Relaxed structures: Pm-3m BaZrO3(100) on P4/nmm BaZrN2(001)

1 cell of BaZrO3(100) on 1 of BaZrN2(001), with [001] along [100]; the film is strained by −0.8% and −0.8% in the plane and +0.6% along its normal. The learned potential PET-MAD placed the film on the substrate, for up to three pairs of terminations. DFT then relaxed up to 6 Å on each side of the interface, with the rest of the substrate held and the rest of the film rigid, and the same atoms of each slab alone.

The interface (11 Ba, 12 N, 15 O and 11 Zr atoms), relaxed in r2SCAN+rVV10:
49
Lattice="4.1627 0 0 0 4.1627 0 0 0 57.6" pbc="T T F"
Ba 0.007 2.078 6.984
N 2.077 4.157 7.332
Zr 2.082 4.161 9.308
N 2.081 2.079 10.045
N 0.002 4.159 10.042
Zr 0 2.081 10.765
N 0 2.081 12.755
Ba 2.081 0 12.938
Ba 0 2.081 15.483
N 2.081 0 15.665
Zr 2.081 0 17.657
N 0 0 18.391
N 2.081 2.081 18.391
Zr 0 2.081 19.125
N 0 2.081 21.116
Ba 2.081 0 21.299
Ba 0 2.081 23.844
N 2.081 0 24.027
Zr 2.082 0.001 26.015
N 0 0 26.738
N 2.082 2.082 26.738
Zr 0.001 2.083 27.475
N 0.001 2.083 29.461
Ba 2.082 0.004 29.759
O 0.003 0.002 31.709
Zr 0.001 2.084 31.668
O 2.083 2.082 31.709
Ba 2.08 0.004 33.828
O 0.003 2.083 33.803
O 0.004 0.002 35.908
Zr 0.001 2.085 35.904
O 2.084 2.082 35.907
Ba 2.083 0.003 38.012
O 0.002 2.085 38.012
O 0.002 0.003 40.122
Zr 0.002 2.085 40.122
O 2.083 2.085 40.122
Ba 2.083 0.003 42.232
O 0.002 2.085 42.232
O 0.002 0.003 44.341
Zr 0.002 2.085 44.341
O 2.083 2.085 44.341
Ba 2.083 0.002 46.419
O 0.002 2.084 46.438
O 4.16 0.001 48.57
Zr 0.002 2.084 48.594
O 2.08 2.078 48.57
Ba 2.09 0.005 50.507
O 4.157 2.079 50.643

The strained slab of Pm-3m BaZrO3(100) alone (5 Ba, 15 O and 5 Zr atoms), relaxed in r2SCAN+rVV10:
25
Lattice="4.1627 0 0 0 4.1627 0 0 0 32" pbc="T T F"
O 0.006 0.003 6.568
Zr 0.002 2.085 6.599
O 2.087 2.083 6.567
Ba 2.084 0.005 8.523
O 0.004 2.085 8.592
O 0.004 0.004 10.71
Zr 0.002 2.086 10.718
O 2.085 2.083 10.708
Ba 2.084 0.006 12.802
O 0.003 2.087 12.802
O 0.003 0.006 14.912
Zr 0.003 2.087 14.912
O 2.084 2.087 14.912
Ba 2.084 0.006 17.022
O 0.003 2.087 17.022
O 0.003 0.006 19.132
Zr 0.003 2.087 19.132
O 2.084 2.087 19.132
Ba 2.084 0.005 21.209
O 0.004 2.087 21.228
O 4.162 0.003 23.361
Zr 0.003 2.086 23.384
O 2.082 2.08 23.36
Ba 2.091 0.007 25.297
O 4.158 2.082 25.433

The interface (11 Ba, 12 N, 15 O and 11 Zr atoms), relaxed in r2SCAN+rVV10:
49
Lattice="4.1627 0 0 0 4.1627 0 0 0 57.6" pbc="T T F"
Ba 0.007 2.078 6.746
N 2.077 4.157 7.095
Zr 2.082 4.161 9.071
N 2.081 2.079 9.807
N 0.002 4.159 9.805
Zr 0 2.081 10.528
N 0 2.081 12.517
Ba 2.081 0 12.7
Ba 0 2.081 15.245
N 2.081 0 15.428
Zr 2.081 0 17.419
N 0 0 18.153
N 2.081 2.081 18.153
Zr 0 2.081 18.887
N 0 2.081 20.879
Ba 2.081 0 21.062
Ba 0 2.081 23.607
N 2.081 0 23.789
Zr 2.081 0.001 25.777
N 0 0.001 26.513
N 2.081 2.082 26.513
Zr 4.162 2.083 27.247
N 4.161 2.083 29.236
Ba 2.082 0.003 29.386
O 2.08 4.159 31.951
Ba 0.001 2.084 32.074
Zr 2.082 0 34.047
O 2.081 2.08 34.068
O 0 4.16 34.067
Ba 0.002 2.083 36.188
O 2.08 4.161 36.174
O 0 0 38.276
Zr 2.081 0 38.276
O 2.081 2.081 38.276
O 2.081 0 40.386
Ba 0 2.081 40.386
O 0 0 42.496
Zr 2.081 0 42.496
O 2.081 2.081 42.496
O 2.081 0 44.606
Ba 0 2.081 44.606
O 2.086 2.08 46.697
O 0.001 4.161 46.699
Zr 2.079 4.161 46.69
O 2.084 4.161 48.816
Ba 4.16 2.08 48.886
O 2.087 2.078 50.839
O 0.003 4.158 50.841
Zr 2.079 4.161 50.809

The strained slab of Pm-3m BaZrO3(100) alone (5 Ba, 15 O and 5 Zr atoms), relaxed in r2SCAN+rVV10:
25
Lattice="4.1627 0 0 0 4.1627 0 0 0 32" pbc="T T F"
O 2.078 4.162 6.567
Ba 0.001 2.086 6.703
Zr 2.081 0.002 8.616
O 2.081 2.082 8.645
O 4.162 4.161 8.645
O 2.081 0.001 10.769
Ba 4.162 2.085 10.796
O 0 0.003 12.869
Zr 2.081 0.003 12.869
O 2.081 2.084 12.869
O 2.081 0.003 14.979
Ba 0 2.084 14.979
O 0 0.003 17.089
Zr 2.081 0.003 17.089
O 2.081 2.084 17.089
O 2.081 0.003 19.199
Ba 0 2.084 19.199
O 0.001 0.002 21.292
Zr 2.079 0.002 21.284
O 2.086 2.083 21.29
O 2.084 0.001 23.41
Ba 4.16 2.083 23.479
Zr 2.078 0.001 25.403
O 2.086 2.081 25.433
O 0.003 4.161 25.434
